Relaxed structures: amorphous SiO2/HfO2 with an oxide layer of 75% Ga and 25% Po

Each slab has the added oxide between SiO2 below and HfO2 above. Learned potentials melted, quenched and relaxed it. DFT then relaxed only its middle, for up to 12 steps.

A slab (Ga6Hf24O109Po2Si24), relaxed in r2SCAN:
165
Lattice="10.5 0 0 0 10.5 0 0 0 29" pbc="T T F"
O 9.739 0.756 5.287
O 1.187 9.284 5.417
O 9.006 8.667 5.615
O 8.738 3.546 5.714
O 8.251 6.157 5.699
Si 10.173 9.781 5.873
O 3.973 8.956 6.016
O 6.047 0.08 6.132
O 2.245 6.961 6.074
Si 9.345 2.083 6.198
O 5.645 2.652 6.224
O 3.972 4.904 6.223
O 6.487 8.022 6.285
Si 2.411 8.58 6.289
Si 8.047 7.609 6.412
Si 8.325 4.835 6.636
O 3.032 2.526 6.742
Si 5.438 9.182 6.691
Si 6.451 1.424 6.936
O 0.265 2.458 6.864
Si 4.377 3.445 6.855
Si 2.793 5.747 7.002
O 8.058 1.578 7.058
Si 1.647 2.975 7.496
O 1.712 4.614 7.474
O 6.914 4.845 7.482
O 10.213 9.863 7.494
O 9.506 5.06 7.748
O 2.159 9.079 7.824
O 8.411 7.379 8.021
O 3.34 6.514 8.315
O 5.422 9.258 8.335
O 4.755 3.789 8.415
O 0.404 7.352 8.418
Si 0.667 8.96 8.438
O 5.941 1.275 8.469
Si 9.608 6.411 8.646
O 1.731 2.239 8.925
Si 6.05 4.673 8.863
Si 5.99 10.398 9.336
O 5.534 6.064 9.553
O 7.085 3.761 9.702
Si 3.977 6.575 9.803
O 7.512 10 9.825
O 0.49 9.453 9.908
O 9.443 6.026 10.202
O 3.533 8.068 10.378
Si 1.386 2.608 10.491
O 0.52 3.978 10.611
O 5.111 0.088 10.7
O 0.455 1.383 10.993
O 3.443 5.608 10.999
Si 7.328 3.122 11.161
Si 0.459 10.314 11.235
O 7.791 1.56 11.299
Si 9.828 4.87 11.284
Si 7.98 10.457 11.326
O 2.633 2.656 11.548
O 8.609 3.918 11.732
Si 2.934 8.578 11.824
O 5.942 3.343 11.906
O 9.468 10 11.85
O 1.8 9.764 11.985
O 6.937 9.72 12.346
Si 5.359 10.143 12.26
Si 3.107 5.92 12.58
O 2.218 7.317 12.555
O 4.26 9.021 12.645
O 10.16 5.592 12.689
Si 2.501 3.148 13.117
O 2.171 4.726 13.094
O 5.119 0.747 13.401
Ga 5.622 2.524 13.442
O 4.369 6.165 13.516
O 1.296 2.388 13.845
O 3.914 3.04 13.978
Po 10.047 7.767 14.093
Ga 9.601 5.043 14.385
O 8.367 6.599 14.379
O 6.97 2.665 14.572
O 0.353 6.301 15.132
Ga 4.729 6.472 15.27
O 9.474 3.597 15.416
O 5.872 7.902 15.534
O 9.161 8.717 15.637
Hf 0.843 2.271 15.779
O 5.492 4.828 15.802
O 6.939 0.229 15.949
Ga 4.163 3.44 15.903
Po 5.016 10.366 15.851
O 9.695 0.973 15.952
Ga 7.611 7.561 16.018
Hf 7.985 2.083 16.087
O 1.992 0.711 16.218
O 2.34 3.712 16.165
O 4.738 1.789 16.552
O 3.408 6.513 16.567
O 7.804 6.057 17.235
Hf 9.341 9.969 17.503
O 0.263 3.302 17.596
O 7.463 3.537 17.587
Ga 6.049 4.983 17.642
O 7.727 8.683 17.601
O 0.636 8.776 17.607
O 4.014 9.41 17.622
Hf 2.441 5.234 17.673
O 0.529 5.926 17.83
O 4.281 4.106 17.86
Hf 9.336 4.868 18.044
Hf 2.086 10.236 17.95
O 8.241 1.093 18.069
O 0.276 0.622 18.569
O 5.7 6.551 18.671
O 2.616 1.383 19.011
Hf 4.198 7.939 19.124
Hf 4.218 2.593 19.236
O 2.573 6.62 19.186
Hf 0.574 7.524 19.206
Hf 7.529 7.599 19.22
O 5.684 1.314 19.252
Hf 7.344 2.327 19.321
Hf 0.767 2.407 19.282
O 9.22 6.336 19.452
O 2.29 3.827 19.613
O 9.35 8.932 19.591
O 9.336 3.551 19.67
O 5.962 3.856 19.729
O 2.335 9.044 19.687
O 5.91 8.839 19.766
O 0.596 2.586 21.336
O 4.12 2.587 21.338
O 7.609 2.584 21.341
O 0.611 7.836 21.334
O 4.13 7.838 21.331
O 7.62 7.835 21.336
O 0.613 5.112 21.534
O 4.118 5.113 21.535
O 7.614 5.115 21.54
O 0.611 10.364 21.527
O 4.116 10.365 21.525
O 7.614 10.365 21.534
Hf 2.363 4.006 21.819
Hf 5.866 4 21.827
Hf 9.36 3.999 21.825
Hf 2.365 9.255 21.811
Hf 5.867 9.251 21.815
Hf 9.362 9.25 21.817
Hf 0.608 1.337 22.919
Hf 4.112 1.336 22.92
Hf 7.61 1.337 22.927
Hf 0.617 6.589 22.92
Hf 4.121 6.591 22.919
Hf 7.619 6.591 22.926
O 2.361 0.196 23.337
O 5.858 0.191 23.342
O 9.363 0.191 23.345
O 2.355 2.636 23.286
O 5.86 2.634 23.304
O 9.354 2.634 23.302
O 2.367 5.449 23.343
O 9.369 5.444 23.349
O 2.371 7.889 23.283
O 5.871 7.887 23.294
O 9.367 7.886 23.297
O 5.866 5.445 23.351

A slab (Ga6Hf24O109Po2Si24), relaxed in r2SCAN:
165
Lattice="10.5 0 0 0 10.5 0 0 0 29" pbc="T T F"
O 8.508 2.124 5.42
O 8 7.351 5.431
O 0.157 7.94 5.388
O 2.84 7.321 5.471
O 0.565 1.267 5.575
O 5.411 6.386 5.636
O 2.162 9.77 5.585
O 5.884 2.443 5.66
O 3.276 1.653 5.791
O 7.429 4.682 5.789
O 9.048 9.944 5.786
Si 1.643 8.293 5.968
Si 9.2 8.319 6.037
Si 9.534 1 6.053
Si 7.337 3.072 6.094
Si 6.974 6.236 6.107
Si 1.981 0.748 6.2
Si 3.934 6.487 6.33
Si 4.66 1.943 6.61
O 3.195 5.057 6.555
O 4.979 0.571 7.426
O 9.196 7.953 7.64
O 1.437 8.235 7.565
O 9.583 1.3 7.657
O 7.467 2.858 7.702
O 4.41 3.12 7.699
O 7.012 6.582 7.708
O 1.915 0.639 7.846
Si 3.121 4.091 7.843
O 4.149 7.168 7.771
O 1.792 3.168 7.975
O 7.395 0.229 8.272
Si 8.22 1.629 8.46
Si 5.835 0.018 8.678
Si 8.152 7.243 8.668
Si 1.863 1.843 8.937
O 3.189 5.053 9.091
O 5.47 9.02 9.085
Si 4.421 7.796 9.213
Si 1.54 8.192 9.175
O 8.678 5.904 9.567
O 3.052 8.466 9.713
O 0.647 9.372 9.736
O 3.168 2.007 9.832
O 8.542 2.419 9.829
O 5.602 1.153 9.878
O 1.081 6.805 9.851
O 7.787 8.294 9.877
O 0.673 1.509 9.958
Ga 9.168 4.091 10.139
O 4.863 6.612 10.289
O 0.48 4.317 10.358
Si 4.58 2.239 10.535
Si 4 5.21 10.453
Si 0.218 0.119 10.63
O 4.924 3.873 10.596
O 9.108 10.499 10.633
Si 1.164 5.626 10.973
Si 8.31 9.193 11.142
O 2.753 5.449 11.492
O 8.673 4.013 12.017
O 0.826 0.037 12.1
O 4.325 1.896 12.072
O 9.255 8.294 12.092
O 7.147 9.795 12.127
O 0.348 6.068 12.344
Po 8.836 6.284 12.391
O 2.642 9.098 13.119
O 6.716 1.717 13.199
Ga 8.886 2.716 13.288
Si 7.5 0.251 13.434
O 8.996 0.903 13.487
Si 5.09 1.867 13.463
Si 1.512 10.261 13.516
Po 3.905 7.782 13.864
O 2.035 1.157 14.085
O 4.652 0.504 14.195
O 4.869 3.24 14.314
O 8.574 6.315 14.375
O 2.826 6.273 14.596
O 0.581 9.476 14.611
O 9.515 3.56 14.733
O 7.032 9.962 14.767
O 2.191 3.88 15.489
Ga 2.388 2.063 15.606
O 4.226 8.531 15.641
Si 2.067 5.428 15.778
Hf 5.451 0.005 15.931
Ga 5.692 3.37 15.899
Hf 9.036 5.075 15.869
O 0.531 5.99 15.957
Ga 0.153 10.223 16.134
O 6.58 1.692 16.194
O 7.277 4.219 16.341
O 0.883 1.309 16.581
O 3.885 1.481 16.566
O 2.584 5.998 17.267
O 9.925 9.147 17.39
O 9.165 6.385 17.635
O 5.365 9.287 17.615
O 5.269 3.603 17.708
O 9.395 3.749 17.721
O 5.579 6.367 17.655
Hf 0.493 7.254 17.705
Hf 7.498 2.558 17.849
O 2.153 8.632 17.76
Hf 4.101 7.551 17.892
O 2.196 3.16 18.093
O 8.957 1.183 18.223
Hf 0.312 2.346 18.303
Ga 3.977 2.325 18.332
O 6.219 1.342 18.807
O 3.676 0.717 19.216
Hf 5.701 5.13 19.247
O 0.632 6.029 19.249
Hf 9.059 5.162 19.345
Hf 9.337 9.953 19.269
O 0.645 0.689 19.394
Hf 2.311 4.8 19.356
Hf 2.204 9.871 19.379
Hf 5.631 10.128 19.398
O 3.854 6.128 19.486
O 7.485 3.62 19.611
O 7.397 6.109 19.702
O 7.498 9.257 19.714
O 0.38 8.663 19.782
O 3.982 8.719 19.771
O 0.411 3.584 19.887
O 4 3.558 19.863
O 2.208 4.713 21.466
O 5.705 4.72 21.463
O 9.206 4.714 21.461
O 2.208 9.961 21.465
O 5.706 9.969 21.462
O 9.203 9.965 21.462
O 2.205 2.184 21.658
O 5.705 2.192 21.656
O 9.206 2.187 21.658
O 2.205 7.434 21.659
O 5.705 7.442 21.662
O 9.206 7.437 21.652
Hf 0.457 3.301 21.947
Hf 3.955 3.305 21.947
Hf 7.456 3.305 21.945
Hf 0.456 8.55 21.944
Hf 3.954 8.553 21.949
Hf 7.456 8.556 21.945
Hf 2.205 0.715 23.049
Hf 5.705 0.719 23.046
Hf 9.204 0.716 23.047
Hf 9.205 5.967 23.045
Hf 2.205 5.965 23.051
Hf 5.705 5.968 23.05
O 0.455 4.671 23.419
O 3.956 4.672 23.422
O 7.456 4.673 23.418
O 0.454 9.921 23.416
O 3.957 9.922 23.422
O 7.456 9.923 23.42
O 0.455 1.862 23.477
O 3.955 1.864 23.473
O 7.454 1.866 23.471
O 0.453 7.113 23.473
O 3.953 7.114 23.477
O 7.458 7.115 23.472

A slab (Ga6Hf24O109Po2Si24), relaxed in r2SCAN:
165
Lattice="10.5 0 0 0 10.5 0 0 0 29" pbc="T T F"
O 2.934 7.616 5.156
O 2.021 5.082 5.309
O 2.283 10.496 5.524
O 10.009 3.853 5.675
O 4.697 5.555 5.714
Si 3.159 6.142 5.84
O 1.854 2.555 5.929
O 7.084 4.106 5.93
Si 2.674 8.983 6.038
Si 1.091 3.98 6.108
O 6.705 0.15 6.288
Si 2.622 1.268 6.508
O 4.266 1.364 6.495
Si 8.585 3.684 6.521
O 9.384 10.019 6.484
Si 6.032 5.204 6.604
O 4.204 9.258 6.615
Si 5.177 0.056 6.894
O 8.49 2.088 6.865
O 6.965 6.523 6.857
O 1.292 8.655 6.869
Si 8.154 0.487 7.016
O 9.471 7.399 7.088
Si 10.236 8.835 7.28
O 2.877 6.383 7.427
O 1.141 4.42 7.674
O 8.774 4.814 7.701
Si 8.352 6.4 7.72
O 2.164 1.002 8.067
O 5.543 4.683 8.078
Si 2.068 5.465 8.49
O 5.476 10.496 8.457
O 8.065 0.122 8.594
O 10.206 9.215 8.861
O 8.205 6.998 9.234
O 3.224 4.81 9.442
O 1.055 6.334 9.365
Si 1.372 1.256 9.533
O 10.216 1.162 9.576
Si 4.878 4.681 9.555
Si 9.289 10.314 9.581
O 3.675 9.252 9.905
Si 5.175 9.859 9.875
O 1.866 2.66 10.085
O 6.069 8.554 10.128
O 5.359 6.033 10.282
O 5.272 3.439 10.491
O 1.653 0.077 10.622
Si 8.523 7.729 10.675
O 8.668 9.383 10.768
Si 0.866 6.703 10.912
O 5.413 0.427 11.086
Si 5.881 7.272 11.107
Si 2.551 9.342 11.053
O 9.879 7.104 11.248
O 1.833 7.923 11.265
Ga 2.219 3.666 11.517
O 7.382 7.144 11.679
O 1.158 5.346 11.786
Ga 5.213 3.695 12.328
O 4.811 7.529 12.291
O 3.541 4.299 12.536
O 3.215 9.631 12.498
Si 5.827 0.595 12.637
O 7.36 0.99 12.819
O 1.054 2.959 12.788
O 9.885 0.84 13.128
O 6.599 4.38 13.174
Ga 0.221 4.797 13.331
Si 4.344 8.743 13.253
O 4.92 1.782 13.357
O 5.579 9.753 13.508
Si 8.499 0.257 13.745
Si 10.421 2.245 13.69
O 9.32 3.483 13.661
O 8.519 9.151 13.676
O 9.645 6.095 14.047
Hf 7.893 5.006 14.484
O 3.778 8.14 14.608
O 2.898 0.789 14.827
Si 4.186 1.741 14.935
O 1.25 4.744 14.932
Po 3.067 6.153 14.872
O 7.134 6.894 14.852
O 0.39 1.967 15.207
O 4.187 3.316 15.297
O 8.241 0.464 15.361
O 1.533 7.322 15.532
Hf 7.966 8.706 15.525
Po 1.629 9.86 15.784
Ga 10.491 6.223 15.871
O 6.617 4.705 16.095
O 5.08 1.179 16.208
O 9.205 4.643 16.224
Ga 5.973 6.731 16.306
O 6.007 8.717 16.257
O 9.429 7.614 16.418
Hf 0.658 3.451 16.542
O 4.248 6.058 16.504
Hf 5.335 3.316 17.013
O 3.041 9.366 17.15
O 2.291 2.681 17.214
O 7.193 2.609 17.326
O 0.981 5.353 17.436
O 8.379 9.531 17.432
O 0.706 10.238 17.507
Hf 5.027 9.911 17.556
Hf 8.235 0.959 17.8
O 7.15 6.661 17.799
O 9.857 2.611 17.914
Hf 7.958 4.572 17.926
O 5.899 4.684 18.514
Hf 8.904 7.899 18.505
O 6.488 0.274 18.628
O 9.275 5.922 18.749
O 4.64 2.519 18.843
O 5.267 8.35 18.804
Ga 2.826 2.622 18.919
O 0.346 7.944 19.068
Hf 1.94 9.346 19.1
Hf 0.782 5.847 19.39
Hf 5.857 6.57 19.523
O 3.87 10.341 19.532
O 1.738 1.175 19.649
O 2.293 4.255 19.636
O 9.074 0.911 19.715
O 2.779 7.592 19.732
Hf 10.457 2.388 19.845
O 7.716 3.571 19.882
O 7.537 8.221 19.958
O 10.19 4.282 20.221
Hf 5.806 3.083 20.526
Hf 5.77 9.661 20.561
O 4.785 4.956 20.736
O 7.212 6.024 20.994
O 6.49 1.219 21.078
O 5.214 7.591 21.272
O 1.686 9.4 21.271
O 1.322 2.756 21.396
O 1.54 6.016 21.411
O 9.697 9.375 21.394
Hf 2.898 0.764 21.533
O 9.583 6.234 21.648
Hf 8.504 0.621 21.685
O 3.946 2.582 21.685
Hf 2.84 4.376 21.71
Hf 8.537 4.444 21.65
Hf 3.129 7.8 21.719
O 9.192 2.539 21.89
O 4.125 9.724 21.957
Hf 8.2 7.743 22.056
O 7.197 9.537 22.053
O 6.628 3.956 22.43
Hf 5.754 5.82 22.509
O 3.759 5.967 22.771
Hf 0.505 9.473 22.983
Hf 0.329 2.588 23.09
Hf 0.443 6.126 23.109
O 1.717 0.805 23.196
O 1.798 7.852 23.349
O 9.713 0.623 23.377
O 1.709 4.231 23.419
O 9.733 4.414 23.43
O 7.03 6.947 23.461
O 9.771 7.884 23.534

A slab (Ga6Hf24O109Po2Si24), relaxed in r2SCAN:
165
Lattice="10.5 0 0 0 10.5 0 0 0 29" pbc="T T F"
O 0.076 7.246 5.296
O 2.615 6.814 5.472
O 7.717 6.801 5.826
O 3.907 4.44 5.877
O 1.752 9.341 5.938
O 5.443 2.107 5.963
O 6.523 4.466 6.014
Si 1.427 7.761 6.048
O 3.986 0.092 6.123
O 5.176 6.732 6.115
Si 9.23 7.217 6.226
Si 3.738 6.014 6.305
O 6.92 10.473 6.309
Si 5.208 3.607 6.44
O 9.103 8.836 6.411
Si 5.449 0.635 6.642
Si 6.545 5.991 6.582
Si 2.524 10.424 6.87
O 1.488 1.186 7.096
Si 8.323 10.082 7.079
O 9.348 0.839 7.281
O 10.342 3.313 7.31
O 9.539 5.99 7.27
O 1.266 7.563 7.665
Si 0.108 1.765 7.79
O 3.376 6.123 7.89
O 5.057 3.62 8.056
Si 10.142 4.735 8.09
O 6.45 5.825 8.232
O 5.37 0.556 8.262
O 2.964 9.984 8.389
O 7.96 9.428 8.506
O 1.083 5.178 8.701
Si 2.001 6.512 8.661
Si 5.653 4.68 9.12
Si 4.172 0.146 9.268
O 0.151 1.79 9.399
O 9.24 4.652 9.435
O 8.897 7.231 9.734
O 3.565 1.488 9.907
Si 8.063 8.613 9.934
O 4.502 5.389 10.001
O 2.465 7.044 10.093
O 6.651 4.04 10.221
Si 9.25 5.857 10.516
O 4.614 9.702 10.455
O 6.632 8.205 10.586
Si 0.236 2.024 11.005
Si 3.63 6.292 10.968
O 8.852 9.379 11.11
O 0.19 6.024 11.258
Si 3.209 1.964 11.395
O 1.704 2.658 11.35
Si 5.361 8.708 11.467
O 9.571 2.938 11.644
O 0.17 0.552 11.707
Si 6.898 4.621 11.72
O 8.209 5.567 11.717
O 4.318 7.494 11.789
O 4.334 2.981 11.895
O 2.74 5.323 11.978
Si 9.399 10.257 12.334
O 5.654 5.401 12.36
Si 1.23 5.721 12.423
O 3.018 0.724 12.461
O 8.247 0.689 12.946
O 7.011 3.445 12.874
O 5.719 9.376 12.875
Ga 8.565 2.445 13.097
O 1.518 7.049 13.387
Hf 4.852 3.971 13.533
O 0.469 4.789 13.589
O 9.968 9.381 13.618
Ga 2.05 1.459 13.758
O 0.349 1.947 14.038
O 3.151 2.92 14.212
Ga 3.068 6.851 14.504
Ga 5.249 9.262 14.586
O 4.185 5.487 14.673
Po 10.472 6.233 14.967
O 8.523 2.797 15.053
O 3.563 8.511 15.095
Si 10.044 9.522 15.23
O 5.476 3.125 15.442
O 6.346 8.077 15.453
O 4.847 0.19 15.733
O 2.233 0.958 15.685
Hf 10.46 2.608 15.799
O 1.786 6.222 15.801
O 8.991 8.368 15.811
O 0.993 9.071 15.766
O 9.567 0.402 15.949
Hf 3.535 2.575 16.111
Ga 7.112 2.932 16.162
O 9.864 4.699 16.28
O 1.715 3.537 16.5
Si 7.513 8.218 16.509
Hf 2.762 9.711 16.563
O 7.628 6.838 17.379
O 7.298 9.573 17.421
Ga 5.569 0.197 17.464
O 7.014 1.599 17.587
O 7.388 4.123 17.611
Hf 2.052 5.274 17.642
O 10.276 1.927 17.711
O 3.874 4.022 17.663
O 3.891 1.382 17.766
O 3.591 6.589 17.756
Hf 8.902 0.346 17.937
O 0.306 6.413 17.873
Po 5.453 5.545 18.007
O 4.504 9.306 18.038
Hf 8.995 5.519 18.148
O 2.012 8.883 18.364
O 9.851 9.43 18.725
O 1.788 4.036 19.222
Hf 0.333 7.86 19.34
Hf 3.651 7.993 19.302
Hf 3.774 2.637 19.359
Hf 7.219 2.824 19.381
O 9.154 3.956 19.414
Hf 0.35 2.71 19.458
O 5.547 4.071 19.504
O 5.318 6.761 19.678
O 8.826 1.399 19.756
O 2.036 1.557 19.847
O 5.529 1.565 19.812
O 9.174 6.691 19.781
O 2.05 6.772 19.858
O 0.264 2.681 21.482
O 3.754 2.681 21.482
O 7.26 2.676 21.48
O 0.267 7.928 21.463
O 3.75 7.929 21.464
O 7.26 7.923 21.461
O 7.262 0.149 21.659
O 0.265 0.153 21.665
O 3.76 0.153 21.665
O 0.262 5.399 21.675
O 3.762 5.4 21.675
O 7.261 5.394 21.666
Hf 5.512 6.511 21.949
Hf 9.012 6.51 21.949
Hf 2.012 1.272 21.962
Hf 5.512 1.267 21.957
Hf 9.013 1.266 21.958
Hf 2.011 6.516 21.954
Hf 0.264 9.176 23.05
Hf 7.262 9.175 23.045
Hf 0.262 3.929 23.069
Hf 3.761 3.93 23.069
Hf 7.262 3.927 23.065
Hf 3.76 9.178 23.05
O 2.011 2.634 23.445
O 5.512 2.631 23.435
O 9.011 2.629 23.437
O 2.01 7.884 23.428
O 5.51 7.882 23.415
O 9.013 7.879 23.417
O 2.012 5.079 23.488
O 5.515 5.076 23.488
O 9.008 5.074 23.487
O 2.012 10.326 23.482
O 5.514 10.322 23.477
O 9.011 10.319 23.475

A slab (Ga6Hf24O109Po2Si24), relaxed in r2SCAN:
165
Lattice="10.5 0 0 0 10.5 0 0 0 29" pbc="T T F"
O 3.287 2.171 5.332
O 3.533 9.895 5.277
O 1.272 0.677 5.365
O 3.229 7.18 5.626
O 9.991 2.781 5.719
O 2.45 4.68 5.843
Si 2.821 0.724 5.88
O 5.011 3.895 6.02
O 9.232 0.253 6.069
Si 0.002 1.269 6.126
O 7.404 2.807 6.176
Si 3.462 3.5 6.239
Si 3.416 8.642 6.307
Si 2.376 6.126 6.537
Si 8.826 3.444 6.647
O 8.62 5.064 6.746
O 0.836 6.633 6.699
Si 6.089 3.212 7.024
O 1.993 8.897 7.103
O 4.726 8.61 7.24
O 7.237 9.408 7.194
O 6.768 6.92 7.44
Si 8.752 9.887 7.368
O 3.221 0.674 7.486
O 9.786 8.64 7.54
Si 0.744 7.982 7.629
O 0.48 1.343 7.686
O 5.498 1.942 7.846
O 3.233 3.182 7.838
Si 7.53 5.58 7.862
Si 6.188 8.374 7.858
O 6.457 4.384 8.075
O 3.021 6.167 8.052
O 9.069 2.975 8.189
Si 3.953 1.817 8.387
O 8.807 0.345 8.687
Si 9.789 1.639 8.746
O 1.079 7.495 9.166
O 8.034 5.79 9.414
Si 2.618 7.005 9.391
O 6.058 8.665 9.448
O 3.454 8.377 9.636
O 3.808 1.644 9.966
O 0.028 1.66 10.182
Si 4.794 8.734 10.47
O 5.622 5.239 10.623
O 3.034 5.994 10.587
Si 7.281 5.26 10.761
O 7.752 3.719 11.088
O 4.683 10.101 11.302
Si 4.5 1.207 11.372
Si 4.448 6.049 11.387
O 5.976 1.851 11.468
Si 0.202 0.807 11.565
O 4.948 7.577 11.577
O 1.162 9.99 11.721
O 9.194 0.179 11.817
O 7.598 6.137 12.072
Si 7.001 2.836 12.216
O 3.704 1.688 12.679
O 0.639 1.881 12.703
O 4.15 5.543 12.898
O 1.694 7.056 12.858
Si 8.415 0.426 13.213
O 7.983 1.999 13.194
O 6.235 3.903 13.197
Po 0.432 8.591 13.233
O 7.116 9.994 13.34
Ga 2.168 2.142 13.581
Ga 2.451 5.756 13.838
Hf 6.94 5.921 13.937
O 2.67 3.89 14.011
Ga 4.558 3.994 14.054
O 5.939 7.621 14.223
O 9.523 10.47 14.328
O 1.611 9.586 14.597
Po 5.621 9.472 14.69
O 8.505 6.406 14.788
O 4.993 2.608 15.312
O 5.348 5.247 15.262
O 0.307 7.719 15.271
O 2.156 1.524 15.354
O 7.726 3.803 15.573
O 2.646 6.149 15.631
O 10.038 2.319 15.73
Hf 0.284 0.5 15.817
O 4.064 8.402 15.872
O 7.069 1.398 16.11
Si 6.431 2.903 16.12
Ga 9.687 6.576 16.142
Ga 4.58 6.616 16.239
O 7.069 9.296 16.185
Si 9.247 3.586 16.281
O 10.309 4.82 16.264
Hf 2.003 8.215 16.315
Ga 3.508 1.986 16.483
Si 7.657 0.189 16.975
O 9.232 0.028 17.085
O 1.422 9.914 17.273
O 4.253 0.722 17.538
O 3.034 3.488 17.526
O 5.972 3.388 17.572
O 5.922 6.771 17.618
O 0.865 6.998 17.605
O 8.767 7.104 17.637
O 8.809 3.349 17.84
Hf 1.958 5.288 17.808
O 3.392 6.757 17.835
Hf 7.164 8.269 18.234
O 6.891 10.38 18.372
O 0.653 1.61 19.052
O 0.479 4.967 19.128
Hf 4.87 0.061 19.341
Hf 4.168 3.243 19.307
Hf 7.162 3.497 19.273
Hf 9.924 6.975 19.342
Hf 1.419 10.228 19.334
Hf 4.724 6.616 19.358
Hf 10.092 3.135 19.488
O 5.569 8.499 19.484
O 5.609 4.839 19.636
O 5.711 1.984 19.687
O 3.09 5.097 19.694
O 0.455 8.604 19.69
O 3.143 9.259 19.655
O 8.311 8.224 19.827
O 3.173 1.539 19.861
O 8.405 2.03 19.906
O 8.424 5.003 19.885
O 4.405 3.402 21.469
O 9.658 3.397 21.485
O 4.406 6.904 21.465
O 9.657 6.899 21.486
O 4.404 10.405 21.468
O 9.656 10.395 21.483
O 1.88 3.402 21.667
O 7.131 3.405 21.674
O 1.877 6.902 21.662
O 7.133 6.907 21.674
O 1.877 10.399 21.664
O 7.129 10.408 21.675
Hf 2.997 1.651 21.95
Hf 2.996 5.154 21.949
Hf 2.996 8.652 21.947
Hf 8.248 1.655 21.969
Hf 8.248 5.155 21.97
Hf 8.247 8.657 21.968
Hf 0.417 3.398 23.064
Hf 5.658 3.406 23.057
Hf 0.416 6.9 23.064
Hf 5.658 6.907 23.054
Hf 0.415 10.398 23.062
Hf 5.656 10.407 23.057
O 9.625 1.649 23.438
O 4.366 1.658 23.425
O 9.62 5.147 23.443
O 4.365 5.159 23.424
O 4.365 8.656 23.421
O 9.62 8.655 23.441
O 1.567 1.648 23.482
O 6.808 1.658 23.492
O 1.563 5.153 23.482
O 6.805 5.157 23.487
O 1.564 8.646 23.482
O 6.805 8.658 23.488
